Relaxed surfaces of Tl2Rh5O10 (Cmcm)

Miller indices refer to the conventional cell with roughly a = 15.3 Å, b = 5.3 Å, c = 12.8 Å. A slab's termination, or an adsorbate's site, needn't be the most stable one. Unless it was free, the lattice is the bulk crystal's, which may come from another functional.

A (001) slab (20 O, 10 Rh and 4 Tl atoms), relaxed in r2SCAN:
34
Lattice="5.2997 0 0 2.6498 7.6312 0 0 0 27.1153" pbc="T T F"
Tl 3.524 6.085 7.49
O 4.419 1.503 9.424
O 1.779 3.038 9.429
O 4.402 4.604 9.377
O 7.067 6.091 9.38
O 4.39 7.591 9.37
Rh 2.65 1.5 10.343
Rh 5.305 3.042 10.331
Rh 2.643 4.561 10.379
Rh 5.298 6.101 10.396
Rh 7.937 7.624 10.381
O 0.871 1.531 11.318
O 3.537 3.016 11.315
O 6.179 4.569 11.345
O 3.526 6.094 11.338
O 6.195 7.621 11.381
Tl 4.47 1.82 13.538
Tl 7.119 5.811 13.577
O 3.546 0.01 15.734
O 0.876 1.537 15.777
O 3.529 3.063 15.77
O 6.187 4.615 15.8
O 3.521 6.1 15.797
Rh 5.287 0.007 16.734
Rh 2.648 1.53 16.719
Rh 5.293 3.071 16.736
Rh 2.656 4.589 16.784
Rh 5.3 6.132 16.772
O 1.74 0.04 17.745
O 4.417 1.54 17.735
O 1.753 3.027 17.738
O 4.429 4.593 17.686
O 7.069 6.128 17.691
Tl 0.874 1.546 19.625

A (001) slab (20 O, 10 Rh and 4 Tl atoms), relaxed in r2SCAN with the first 12 atoms held:
34
Lattice="5.2997 0 0 2.6498 7.6312 0 0 0 24.9528" pbc="T T F"
Rh 0 0 10.379
Rh 2.65 1.502 10.379
Rh 5.3 3.048 10.379
Rh 2.65 4.583 10.379
Rh 5.3 6.129 10.379
O 0.876 1.522 11.35
O 3.529 3.032 11.338
O 6.179 4.599 11.338
O 3.526 6.109 11.35
O 3.566 0 11.395
Tl 4.47 1.814 13.558
Tl 7.12 5.817 13.558
Tl 0.785 1.823 7.527
Tl 3.435 5.809 7.527
O 1.727 0 9.3
O 4.429 1.52 9.36
O 1.77 3.033 9.372
O 4.419 4.599 9.372
O 7.079 6.111 9.36
O 3.563 0 15.716
O 0.875 1.526 15.76
O 3.539 3.043 15.771
O 6.188 4.588 15.771
O 3.525 6.105 15.76
Rh 0.001 0 16.747
Rh 2.649 1.506 16.739
Rh 5.299 6.125 16.739
Rh 5.308 3.051 16.753
Rh 2.658 4.58 16.753
O 1.78 3.037 17.649
O 4.43 4.594 17.649
O 1.755 0 17.68
O 4.412 1.523 17.653
O 7.062 6.108 17.653
